Relaxed crystal structures

SrCdF4 (I41/a), relaxed in r2SCAN:
{"group": "I4_1/a", "origin": 2, "cell": {"a": 5.604, "c": 11.13}, "sites": [["Sr", "4a", 0, 0.25, 0.125], ["Cd", "4b", 0, 0.25, 0.625], ["F", "16f", 0.243, 0.0152, 0.7461]]}

SrHgBr4 (I41/a), relaxed in r2SCAN:
{"group": "I4_1/a", "origin": 2, "cell": {"a": 7.15, "c": 15.328}, "sites": [["Sr", "4a", 0, 0.25, 0.125], ["Hg", "4b", 0, 0.25, 0.625], ["Br", "16f", 0.1754, 0.0211, 0.2885]]}

SrHgCl4 (I41/a), relaxed in r2SCAN:
{"group": "I4_1/a", "origin": 2, "cell": {"a": 6.8, "c": 14.386}, "sites": [["Sr", "4a", 0, 0.25, 0.125], ["Hg", "4b", 0, 0.25, 0.625], ["Cl", "16f", 0.177, 0.0201, 0.2873]]}

SrCdCl4 (I41/a), relaxed in r2SCAN:
{"group": "I4_1/a", "origin": 2, "cell": {"a": 6.755, "c": 14.33}, "sites": [["Sr", "4a", 0, 0.25, 0.125], ["Cd", "4b", 0, 0.25, 0.625], ["Cl", "16f", 0.1782, 0.0142, 0.2863]]}

SrZnBr4 (I41/a), relaxed in r2SCAN:
{"group": "I4_1/a", "origin": 2, "cell": {"a": 6.876, "c": 15.338}, "sites": [["Sr", "4a", 0, 0.25, 0.125], ["Zn", "4b", 0, 0.25, 0.625], ["Br", "16f", 0.1585, 0.0086, 0.2936]]}

SrMgCl4 (I41/a), relaxed in r2SCAN:
{"group": "I4_1/a", "origin": 2, "cell": {"a": 6.616, "c": 14.305}, "sites": [["Sr", "4a", 0, 0.25, 0.125], ["Mg", "4b", 0, 0.25, 0.625], ["Cl", "16f", 0.1636, 0.0108, 0.2915]]}
